Relaxed structures from a DFT study of these cases:
- an O vacancy with added 2 H near the interface of amorphous Al2O3 on amorphous In3GaZn2O8
- an O vacancy near the interface of amorphous Al2O3 on amorphous In3GaZn2O8

They can include metastable forms and reference structures, such as a clean host or a free molecule. Learned potentials proposed many of the starting structures, and made any amorphous part.

A periodic cell (Al52Ga10H2In30O157Zn20, charge +4), relaxed in r2SCAN:
271
Lattice="11 0 0 0 11 0 0 0 26.1985" pbc="T T T"
O 0.417 10.165 0.169
In 8.341 3.494 0.335
O 7.549 9.361 0.262
In 2.512 3.562 0.405
Zn 6.872 0.12 0.685
Zn 3.607 0.329 0.665
O 5.627 7.035 0.701
Ga 5.691 5.113 1.014
In 9.44 9.235 1.04
O 5.975 3.086 1.13
In 3.519 7.415 1.064
O 9.231 5.16 1.183
In 10.984 6.268 1.25
O 1.379 7.854 1.179
O 3.783 5.12 1.357
Zn 0.082 2.436 1.559
O 3.347 9.701 1.647
O 9.235 2.261 1.743
O 3.4 1.99 1.855
Zn 1.43 9.824 1.904
O 5.946 10.923 2.422
O 0.883 0.798 2.539
O 9.464 7.569 2.462
O 1.475 3.545 2.552
O 8.955 10.497 2.623
In 5.365 1.915 2.698
O 6.514 5.372 2.748
Zn 8.465 5.74 2.877
Zn 3.422 4.572 3.147
O 4.047 7.383 3.12
Ga 2.268 1.74 3.395
O 0.755 6.412 3.447
Ga 10.456 0.047 3.509
In 4.246 9.606 3.51
Zn 8.88 2.563 3.57
H 5.736 4.253 3.579
O 0.506 9.475 3.715
Ga 10.585 7.817 3.869
O 7.131 1.886 3.956
O 5.033 3.658 4.013
O 9.445 4.348 4.094
In 5.954 6.911 4.094
In 7.281 10.639 4.123
O 3.64 0.572 4.17
In 0.586 4.41 4.306
Zn 2.55 7.026 4.327
O 5.971 8.975 4.505
O 9.993 1.316 4.724
O 2.625 5.149 4.807
O 7.953 6.613 4.91
O 1.713 2.534 5.027
O 3.019 8.682 5.289
O 8.728 9.911 5.478
In 6.184 2.535 5.694
O 10.593 7.884 5.694
Zn 1.208 9.15 5.707
O 5.071 6.464 5.943
Zn 4.179 0.441 6.018
O 6.301 0.458 6.004
In 8.908 5.021 6.012
O 0.087 4.787 6.359
In 8.425 8.088 6.409
O 4.286 2.369 6.521
In 2.877 3.98 6.451
In 9.581 0.431 6.573
Zn 1.216 1.513 6.601
H 10.532 3.181 6.811
O 7.371 3.799 6.841
In 4.544 8.27 6.875
O 0.625 10.66 6.886
Zn 5.828 5.308 7.241
Zn 0.161 6.579 7.151
O 10.327 2.362 7.326
O 4.287 10.28 7.527
O 9.179 6.447 7.561
O 6.75 8.596 7.561
O 1.399 7.876 7.794
O 1.968 2.712 7.899
In 6.438 10.734 8.002
O 4.122 4.601 8.069
O 8.429 0.558 8.274
Ga 0.698 9.515 8.411
In 4.005 2.468 8.707
In 7.97 2.617 8.733
O 6.052 1.792 8.838
O 6.572 5.713 8.916
O 4.288 7.859 8.968
O 9.965 9.281 8.986
In 0.316 3.074 9.304
Zn 8.54 5.646 9.267
O 9.365 3.929 9.47
Zn 2.164 7.495 9.638
In 6.485 7.835 9.63
O 1.829 9.626 9.836
In 3.994 9.901 9.811
O 3.482 0.907 9.923
O 0.017 1.093 9.879
O 6.15 9.936 9.97
In 4.633 5.335 10.053
In 9.291 0.033 10.272
O 1.828 3.906 10.398
O 8.415 7.209 10.432
O 0.399 6.885 10.505
Ga 10.04 8.071 10.459
Zn 1.689 0.468 10.608
O 4.574 3.308 10.662
O 8.02 1.678 10.8
Zn 5.929 1.748 10.884
O 3.077 6.471 11
O 5.869 6.504 11.277
Ga 2.976 2.985 11.637
O 9.833 9.527 11.634
In 1.319 5.459 11.85
O 3.732 9.552 11.981
O 2.059 1.486 12.2
In 8.952 2.884 12.233
Zn 7.708 6.514 12.22
O 10.728 3.93 12.329
In 4.445 7.498 12.383
O 5.379 1.238 12.621
O 7.787 4.607 12.578
O 2.917 4.332 12.845
O 6.199 8.582 12.805
Zn 5.515 10.353 12.815
O 10.014 1.283 13.247
Ga 9.894 8.979 13.396
Ga 0.829 1.476 13.551
O 8.67 7.585 13.557
In 2.45 9.472 13.65
O 0.612 8.425 13.757
O 0.752 5.738 13.914
O 3.316 7.528 14.038
Al 10.876 4.257 14.06
Ga 5.911 2 14.197
O 7.761 2.433 14.258
O 5.646 3.841 14.29
Al 7.435 4.288 14.288
Zn 3.848 4.523 14.429
O 1.386 0.033 14.532
O 0.89 2.943 14.657
In 7.117 8.577 14.656
O 6.37 10.575 14.677
O 9.36 4.543 14.913
Al 0.72 7.114 14.949
O 9.399 9.951 14.893
In 9.13 1.072 15.232
O 7.221 5.749 15.361
O 3.049 9.418 15.722
O 5.26 1.614 15.93
O 4.041 5.809 15.945
Al 8.943 5.99 15.907
O 10.184 7.279 15.871
Al 3.61 7.666 15.887
O 5.596 7.734 15.984
O 2.995 3.557 16.236
O 1.885 6.874 16.211
Al 6.133 0.106 16.326
Al 1.818 10.575 16.264
Al 1.192 2.683 16.417
Al 5.751 5.911 16.444
Al 9.759 8.973 16.378
O 10.363 2.118 16.639
Al 2.361 5.21 16.717
O 8.06 8.519 16.665
O 7.816 0.45 16.808
O 2.01 1.202 16.877
Al 4.541 2.921 16.936
O 0.292 9.758 16.939
O 0.638 4.317 17.059
O 5.735 4.223 17.243
O 5.484 9.892 17.422
Al 9.776 3.601 17.451
O 8.883 5.175 17.479
Al 6.522 8.319 17.525
O 8.039 2.912 17.855
O 3.817 7.799 17.865
O 6.628 6.448 17.998
Al 7.277 4.495 18.119
O 2.576 10.318 18.215
Al 7.913 1.261 18.371
O 4.193 2.07 18.424
Al 4.064 9.45 18.357
O 2.537 5.326 18.464
Al 2.535 1.188 18.696
Al 0.83 9.651 18.676
O 1.419 2.598 18.891
Al 2.695 6.991 18.954
Al 1.105 4.394 19.109
O 6.467 0.635 19.193
O 10.177 3.525 19.248
O 1.323 8.037 19.19
O 6.827 8.593 19.274
O 10.138 9.11 19.268
O 9.319 0.919 19.395
O 0.03 5.772 19.506
O 0.757 0.219 19.599
Al 10.879 1.882 19.592
Al 7.232 6.868 19.707
Al 5.054 1.583 19.924
O 7.524 4.775 19.886
Al 10.669 7.471 19.943
Al 9.436 5.075 20.058
O 8.928 6.85 20.115
O 4.532 9.405 20.15
Al 6.387 10.043 20.303
Al 9.486 10.377 20.27
O 3.366 0.913 20.384
O 3.449 6.819 20.532
O 5.908 2.881 20.909
O 1.836 4.357 20.918
O 5.948 6.438 20.879
O 7.981 10.227 21.099
O 0.415 1.922 21.337
Al 6.138 4.688 21.271
Al 4.831 7.811 21.265
O 5.568 0.4 21.42
Al 0.941 0.204 21.463
Al 3.793 10.523 21.474
Al 2.978 5.526 21.619
O 2.09 9.86 21.584
O 0.184 7.438 21.661
O 9.803 4.696 21.779
O 10.412 10.401 21.762
O 6.163 8.799 21.994
Al 1.41 3.109 22.086
Al 6.462 1.749 22.204
O 4.397 4.604 22.179
Al 1.742 8.169 22.395
Al 0.223 5.771 22.558
O 3.656 8.268 22.59
Al 7.607 9.474 22.641
O 8.157 2.126 22.704
O 7.18 4.764 22.802
O 1.979 6.34 22.816
O 2.823 2.385 22.93
Al 8.733 3.852 22.91
O 3.97 10.874 23.321
Al 4.18 3.391 23.444
O 0.773 4.077 23.357
Al 10.488 9.977 23.444
O 1.008 0.431 23.478
O 9.033 8.829 23.49
O 5.624 2.366 23.651
O 7.075 10.902 23.674
Al 2.663 0.878 23.854
O 0.782 8.812 23.886
O 10.286 5.967 24.076
Al 8.339 1.142 24.215
Al 6.592 5.659 24.228
O 5.052 6.368 24.182
Al 4.144 7.814 24.194
Al 5.403 10.661 24.325
Al 9.339 7.356 24.469
O 9.812 0.268 24.59
O 9.292 3.59 24.589
Al 10.96 4.22 24.883
O 7.638 6.985 24.851
O 5.374 8.984 24.866
O 4.053 3.375 25.227
Al 0.503 0.742 25.3
O 2.831 7.998 25.349
Al 5.725 2.553 25.541
O 2.343 0.865 25.555
O 6.593 4.489 25.57
Al 1.079 8.495 25.627
O 7.489 1.721 25.657
O 5.213 0.695 25.782
O 0.41 2.491 25.826
Al 6.559 8.059 25.818
O 10.28 7.832 25.907
O 0.996 4.979 26.144

A periodic cell (Al52Ga10H2In30O157Zn20, charge +4), relaxed in r2SCAN:
271
Lattice="11 0 0 0 11 0 0 0 26.1985" pbc="T T T"
O 0.379 10.152 0.191
In 8.37 3.524 0.301
O 7.512 9.436 0.286
In 2.582 3.748 0.534
Zn 3.587 0.44 0.735
O 5.627 7.124 0.68
Zn 6.843 0.187 0.781
Ga 5.768 5.229 1.028
O 6.005 3.203 1.146
O 9.309 5.215 1.069
In 3.548 7.483 1.083
In 9.38 9.155 1.091
O 1.389 7.806 1.196
In 0.191 6.061 1.308
O 3.877 5.214 1.444
Zn 0.046 2.561 1.503
O 3.323 9.746 1.681
O 9.197 2.32 1.791
Zn 1.397 9.823 1.873
O 3.373 2.108 1.975
O 1.109 4.032 2.227
O 5.842 0.141 2.495
O 0.871 0.939 2.49
O 9.271 7.623 2.619
O 8.878 10.561 2.581
Zn 8.476 5.771 2.717
In 5.426 2.187 2.791
O 6.545 5.559 2.791
O 4.09 7.353 3.186
Ga 10.384 0.223 3.363
Ga 2.328 1.631 3.45
Zn 4.055 5 3.36
O 0.687 6.575 3.517
In 4.288 9.636 3.508
Zn 8.886 2.738 3.609
O 0.369 9.583 3.623
Ga 10.454 7.912 3.949
O 7.2 1.95 4.035
O 9.469 4.531 4.059
In 7.306 10.72 4.144
In 0.689 4.51 4.22
Zn 2.446 7.136 4.247
O 4.868 3.543 4.332
In 6.081 7.016 4.283
O 3.337 0.351 4.352
O 6.055 9.058 4.359
O 9.984 1.367 4.717
O 2.697 5.279 4.772
O 1.738 2.65 4.884
O 7.905 6.788 5.341
O 2.938 8.715 5.276
Zn 1.196 9.46 5.443
O 8.677 9.956 5.614
In 6.149 2.538 5.738
O 10.693 8.038 5.78
O 6.196 0.435 5.985
In 9.065 5.215 6.002
Zn 4.142 0.385 6.092
O 5.059 6.684 6.155
In 3.076 3.987 6.29
O 0.193 4.872 6.271
Zn 1.255 1.635 6.49
H 8.692 2.832 6.512
In 9.642 0.472 6.591
O 4.284 2.295 6.64
H 10.699 3.311 6.723
O 7.92 3.422 6.652
In 8.624 8.231 6.802
O 0.72 10.745 6.861
Zn 0.399 6.636 7.081
In 3.928 8.18 7.118
O 10.424 2.471 7.187
Zn 5.802 5.626 7.472
O 4.243 10.222 7.617
O 9.45 6.454 7.693
O 1.992 2.843 7.787
O 1.727 7.857 7.818
In 6.443 10.76 7.983
O 4.118 4.7 8.098
O 7.075 8.727 8.089
O 8.428 0.7 8.252
Ga 0.832 9.506 8.303
In 3.935 2.527 8.741
O 5.979 1.773 8.786
O 6.838 4.885 8.832
O 10.076 9.192 8.804
In 7.759 2.829 8.934
In 0.345 3.059 9.21
O 4.38 7.953 9.211
Zn 8.656 5.63 9.283
O 9.437 3.871 9.587
O 0.01 1.062 9.749
Zn 2.201 7.514 9.823
O 1.797 9.604 9.853
In 3.94 10.02 9.856
O 3.325 0.994 9.97
In 9.268 0.067 10.147
In 4.684 5.204 10.131
In 6.552 8.229 10.107
O 6.061 10.329 10.135
O 1.866 3.748 10.41
O 8.46 7.202 10.421
Ga 10.106 8.06 10.36
O 0.445 6.854 10.528
Zn 1.556 0.432 10.654
O 4.623 3.213 10.696
Zn 5.917 1.442 10.838
O 7.979 1.641 10.832
O 3.115 6.344 11.062
O 5.957 6.444 11.171
O 9.829 9.538 11.506
Ga 3.026 2.788 11.644
In 1.348 5.299 11.849
O 3.705 9.512 11.99
In 8.984 2.832 12.213
Zn 7.858 6.382 12.167
O 2.029 1.348 12.26
In 4.467 7.448 12.332
O 10.744 3.876 12.376
O 6.255 8.614 12.523
O 5.262 1.238 12.637
O 7.811 4.541 12.57
Zn 5.425 10.345 12.839
O 2.912 4.151 12.852
O 10.003 1.242 13.257
Ga 9.892 9.003 13.304
O 8.661 7.602 13.455
Ga 0.814 1.422 13.611
In 2.423 9.431 13.644
O 0.587 8.368 13.675
O 0.791 5.67 13.914
O 3.373 7.504 14.002
Al 10.89 4.205 14.107
Ga 5.863 2.047 14.155
O 7.73 2.397 14.248
O 5.648 3.877 14.27
Al 7.453 4.256 14.287
Zn 3.813 4.487 14.426
In 7.096 8.49 14.559
O 6.287 10.424 14.64
O 1.315 10.942 14.553
O 0.874 2.881 14.711
O 9.38 9.921 14.829
O 9.351 4.506 14.924
Al 0.695 7.077 14.9
In 9.117 1.048 15.233
O 7.229 5.742 15.329
O 3.038 9.377 15.694
O 10.162 7.242 15.815
O 5.236 1.58 15.876
O 4.022 5.778 15.925
Al 8.932 5.956 15.926
Al 3.606 7.634 15.864
O 5.589 7.699 15.919
O 2.976 3.531 16.249
O 1.872 6.862 16.157
Al 6.09 0.053 16.265
Al 9.739 8.941 16.315
Al 1.804 10.516 16.269
Al 5.739 5.873 16.411
Al 1.185 2.646 16.488
O 8.045 8.476 16.602
O 10.341 2.07 16.666
Al 2.327 5.194 16.691
O 7.768 0.415 16.762
O 2.018 1.147 16.853
Al 4.519 2.874 16.926
O 0.26 9.711 16.923
O 0.597 4.315 17.02
O 5.721 4.183 17.207
Al 9.749 3.569 17.444
O 5.461 9.856 17.387
O 8.853 5.142 17.486
Al 6.514 8.296 17.483
O 8.012 2.872 17.838
O 3.812 7.767 17.839
O 6.595 6.428 17.961
Al 7.243 4.45 18.115
O 2.56 10.262 18.192
Al 7.882 1.214 18.346
O 4.178 2.018 18.41
O 2.507 5.316 18.433
Al 4.06 9.415 18.352
Al 2.508 1.136 18.688
Al 0.8 9.62 18.665
O 1.386 2.578 18.784
Al 2.683 6.973 18.938
Al 1.093 4.379 19.101
O 6.444 0.603 19.187
O 10.156 3.5 19.232
O 1.298 8.004 19.16
O 6.808 8.579 19.239
O 10.124 9.1 19.279
O 9.3 0.881 19.363
Al 10.858 1.854 19.549
O 0.017 5.746 19.514
O 0.766 0.211 19.556
Al 7.197 6.849 19.679
Al 5.031 1.556 19.929
O 7.483 4.753 19.869
Al 10.643 7.452 19.928
Al 9.403 5.059 20.027
O 8.9 6.83 20.049
O 4.511 9.389 20.143
Al 6.364 10.014 20.305
Al 9.454 10.358 20.276
O 3.329 0.894 20.384
O 3.431 6.804 20.516
O 5.866 2.868 20.916
O 1.874 4.303 20.859
O 5.92 6.428 20.86
O 7.953 10.22 21.104
O 0.429 1.912 21.282
Al 6.099 4.678 21.278
Al 4.806 7.796 21.269
Al 0.934 0.197 21.443
O 5.534 0.387 21.418
Al 3.77 10.506 21.492
Al 2.95 5.511 21.601
O 0.132 7.453 21.645
O 2.062 9.844 21.574
O 9.742 4.708 21.745
O 10.397 10.416 21.752
O 6.147 8.789 21.977
Al 1.41 3.095 22.054
Al 6.42 1.74 22.225
O 4.367 4.609 22.199
Al 1.697 8.162 22.392
Al 0.157 5.782 22.535
O 3.626 8.275 22.582
O 8.116 2.142 22.696
Al 7.57 9.49 22.66
O 7.141 4.785 22.799
O 1.928 6.331 22.767
Al 8.693 3.871 22.891
O 2.792 2.406 22.973
O 0.705 4.079 23.265
O 3.938 10.898 23.338
Al 10.469 9.997 23.444
O 0.986 0.427 23.481
Al 4.147 3.418 23.489
O 9.008 8.859 23.5
O 5.588 2.38 23.674
O 7.033 10.946 23.667
Al 2.626 0.892 23.89
O 0.743 8.799 23.891
O 10.231 5.981 24.04
Al 8.319 1.177 24.221
Al 6.581 5.714 24.218
O 5.036 6.414 24.168
Al 4.125 7.86 24.197
Al 5.37 10.731 24.361
Al 9.336 7.379 24.487
O 9.783 0.282 24.584
O 9.271 3.596 24.551
Al 10.975 4.173 24.834
O 7.616 7.051 24.843
O 5.354 9.041 24.85
Al 0.461 0.75 25.322
O 4.051 3.418 25.28
O 2.819 8.04 25.362
O 2.3 0.86 25.593
Al 5.72 2.603 25.568
O 6.62 4.564 25.574
Al 1.039 8.466 25.64
O 7.468 1.763 25.668
O 5.188 0.753 25.829
O 0.31 2.5 25.774
Al 6.552 8.139 25.798
O 1.115 5.037 25.921
O 10.265 7.816 25.945

A periodic cell (Al52Ga10H2In30O157Zn20, charge +4), relaxed in r2SCAN:
271
Lattice="11 0 0 0 11 0 0 0 26.1985" pbc="T T T"
In 8.329 3.566 0.202
O 0.383 10.206 0.186
O 7.569 9.475 0.357
Zn 3.581 0.327 0.624
In 2.557 3.7 0.583
Zn 6.984 0.309 0.737
O 5.614 7.122 0.657
Ga 5.748 5.211 1.003
O 6.01 3.148 1.113
In 3.542 7.48 1.086
In 9.472 9.303 1.132
O 9.305 5.099 1.184
In 0.015 6.287 1.195
O 1.394 7.895 1.17
Zn 10.955 2.29 1.495
O 3.887 5.143 1.512
O 9.048 2.143 1.588
O 3.407 9.725 1.682
O 3.382 1.973 1.828
Zn 1.455 9.852 1.914
O 1.276 3.429 2.381
O 9.526 7.57 2.474
O 6.261 0.251 2.566
O 0.823 0.748 2.589
In 5.294 2.021 2.673
O 6.59 5.526 2.693
Zn 8.512 5.825 2.821
O 9.099 10.45 2.877
O 4.123 7.364 3.141
Zn 8.739 2.888 3.219
Ga 2.25 1.735 3.322
Zn 4.197 4.809 3.422
O 0.823 6.405 3.41
In 4.224 9.562 3.597
O 0.623 9.386 3.753
Ga 10.588 10.981 3.786
Ga 10.633 7.76 3.913
O 9.505 4.41 4.016
O 3.492 0.462 4.193
O 5.299 3.398 4.169
In 0.711 4.407 4.171
In 6.126 6.967 4.157
Zn 2.595 6.978 4.302
In 7.414 10.607 4.288
O 6.059 9.013 4.371
O 8.007 1.834 4.642
O 2.792 5.108 4.731
O 1.795 2.604 4.897
O 8.087 6.668 4.997
H 8.873 1.663 5.107
O 10.461 1.029 5.265
O 3.097 8.599 5.316
O 10.702 7.839 5.74
Zn 1.301 9.138 5.67
In 6.187 2.486 5.827
O 8.731 9.92 5.81
O 5.152 6.44 5.936
Zn 4.112 0.381 6.04
O 6.187 0.409 5.951
In 8.954 4.963 5.971
O 0.176 4.702 6.24
Zn 1.15 1.455 6.327
In 2.815 3.93 6.415
O 4.206 2.287 6.552
In 8.589 8.032 6.644
H 10.29 3.008 6.853
O 7.374 3.831 6.89
In 4.506 8.153 6.96
O 0.901 10.531 7.004
Zn 0.281 6.442 7.115
In 9.808 0.087 7.156
Zn 5.842 5.24 7.241
O 9.951 2.379 7.52
O 4.298 10.184 7.548
O 9.303 6.26 7.614
O 6.767 8.529 7.608
O 1.804 2.608 7.771
O 1.629 7.613 7.793
O 4.076 4.562 8.039
In 6.451 10.677 8.013
Ga 0.889 9.239 8.362
O 8.395 0.407 8.595
O 10.08 9 8.637
O 6.022 1.771 8.748
In 3.927 2.427 8.663
In 7.984 2.54 8.727
O 6.553 5.676 8.935
O 4.294 7.753 9.036
In 0.278 3.016 9.25
Zn 8.508 5.569 9.295
Zn 2.201 7.33 9.688
In 6.471 7.824 9.655
O 10.94 1.004 9.78
O 9.296 3.85 9.755
In 3.971 9.859 9.811
O 3.425 0.871 9.881
O 1.839 9.498 9.881
In 4.643 5.306 10.033
O 6.076 9.912 10.002
Ga 10.036 8.058 10.299
O 1.763 3.858 10.366
O 8.411 7.202 10.397
Zn 1.627 0.399 10.492
O 0.391 6.864 10.523
O 4.508 3.274 10.62
In 9.303 0.306 10.844
Zn 5.829 1.742 10.85
O 7.833 1.796 10.884
O 3.084 6.364 11.078
O 5.849 6.494 11.285
Ga 2.915 2.921 11.594
O 9.849 9.459 11.555
In 1.296 5.421 11.885
In 8.909 3.183 12.001
O 3.72 9.533 11.986
O 1.97 1.417 12.103
Zn 7.659 6.627 12.22
O 10.716 4.01 12.385
In 4.433 7.485 12.393
O 5.287 1.246 12.615
O 7.737 4.739 12.622
O 9.924 1.242 12.847
O 6.195 8.588 12.784
Zn 5.474 10.36 12.784
O 2.83 4.204 12.863
Ga 0.713 1.43 13.42
Ga 9.889 8.949 13.354
O 8.642 7.614 13.577
In 2.404 9.469 13.61
O 0.586 8.385 13.733
O 0.801 5.694 14.013
O 3.284 7.535 14.031
Al 10.843 4.263 14.125
Ga 5.892 2.013 14.162
O 7.752 2.457 14.236
O 5.63 3.855 14.275
Al 7.415 4.311 14.307
Zn 3.819 4.508 14.398
O 1.27 0.015 14.457
O 0.738 2.827 14.61
In 7.073 8.606 14.648
O 6.349 10.609 14.652
O 9.395 10.004 14.827
O 9.317 4.567 14.95
Al 0.692 7.119 14.972
In 9.056 1.097 15.193
O 7.182 5.771 15.377
O 2.998 9.449 15.678
O 5.227 1.643 15.903
O 3.994 5.818 15.912
Al 8.896 6.031 15.927
O 10.144 7.314 15.867
Al 3.57 7.691 15.873
O 5.551 7.757 15.965
O 2.937 3.561 16.187
O 1.856 6.923 16.239
Al 1.75 10.593 16.197
Al 6.089 0.135 16.305
Al 9.72 9.019 16.339
Al 1.134 2.672 16.375
Al 5.697 5.932 16.434
O 10.29 2.115 16.621
O 8.021 8.563 16.633
Al 2.305 5.222 16.671
O 7.774 0.469 16.789
O 1.962 1.201 16.831
Al 4.49 2.941 16.907
O 0.577 4.331 16.949
O 0.249 9.787 16.907
O 5.678 4.249 17.241
Al 9.73 3.632 17.409
O 5.442 9.918 17.396
O 8.846 5.215 17.497
Al 6.481 8.348 17.506
O 7.993 2.946 17.826
O 3.793 7.824 17.848
O 6.584 6.482 17.982
Al 7.228 4.525 18.112
O 2.544 10.337 18.196
Al 7.874 1.294 18.347
Al 4.029 9.476 18.345
O 4.141 2.082 18.392
O 2.487 5.339 18.421
Al 0.801 9.681 18.644
Al 2.485 1.198 18.665
O 1.374 2.627 18.821
Al 2.652 7.008 18.916
Al 1.08 4.415 19.111
O 6.426 0.675 19.172
O 10.149 3.559 19.209
O 1.289 8.066 19.158
O 10.11 9.147 19.241
O 6.794 8.631 19.251
O 9.283 0.952 19.369
O 0.011 5.804 19.485
O 0.734 0.258 19.559
Al 10.843 1.913 19.553
Al 7.195 6.904 19.689
Al 5.005 1.622 19.902
O 7.483 4.81 19.876
Al 10.642 7.507 19.919
Al 9.403 5.116 20.012
O 8.898 6.888 20.072
O 4.5 9.443 20.136
Al 9.449 10.409 20.243
Al 6.351 10.081 20.285
O 3.317 0.951 20.373
O 3.405 6.852 20.504
O 5.846 2.931 20.89
O 1.834 4.368 20.879
O 5.905 6.478 20.857
O 7.948 10.259 21.077
Al 4.788 7.848 21.248
O 0.397 1.962 21.294
Al 6.089 4.733 21.267
Al 0.921 0.243 21.43
O 5.528 0.446 21.4
Al 3.767 10.563 21.467
Al 2.941 5.562 21.6
O 0.146 7.492 21.64
O 2.064 9.894 21.567
O 9.77 4.753 21.74
O 10.388 10.441 21.724
O 6.129 8.834 21.97
Al 1.39 3.14 22.061
Al 6.396 1.81 22.191
O 4.354 4.65 22.188
Al 1.713 8.205 22.378
Al 0.17 5.825 22.553
O 3.626 8.309 22.582
Al 7.569 9.511 22.621
O 8.102 2.188 22.657
O 7.146 4.833 22.789
O 1.934 6.377 22.786
O 2.79 2.437 22.944
Al 8.696 3.915 22.86
O 0.738 4.12 23.314
O 3.956 10.919 23.323
O 0.984 0.472 23.437
Al 10.455 10.002 23.401
Al 4.123 3.466 23.483
O 9.001 8.87 23.466
O 7.047 10.951 23.641
O 5.563 2.42 23.651
Al 2.635 0.915 23.841
O 0.753 8.853 23.88
Al 8.32 1.185 24.148
O 10.252 6.032 24.065
O 5.022 6.427 24.143
Al 6.575 5.759 24.21
Al 4.146 7.89 24.191
Al 5.394 10.736 24.336
O 9.778 0.29 24.539
O 9.289 3.642 24.516
Al 9.329 7.421 24.479
Al 10.989 4.164 24.874
O 7.621 7.078 24.872
O 5.393 9.056 24.861
Al 0.463 0.756 25.255
O 4.014 3.43 25.277
O 2.837 8.078 25.355
O 2.297 0.847 25.537
Al 5.686 2.596 25.538
O 7.457 1.797 25.565
O 6.588 4.586 25.55
Al 1.07 8.547 25.622
O 5.217 0.742 25.819
O 0.291 2.473 25.776
O 10.262 7.885 25.932
Al 6.584 8.184 25.851
O 1.033 4.998 26.09
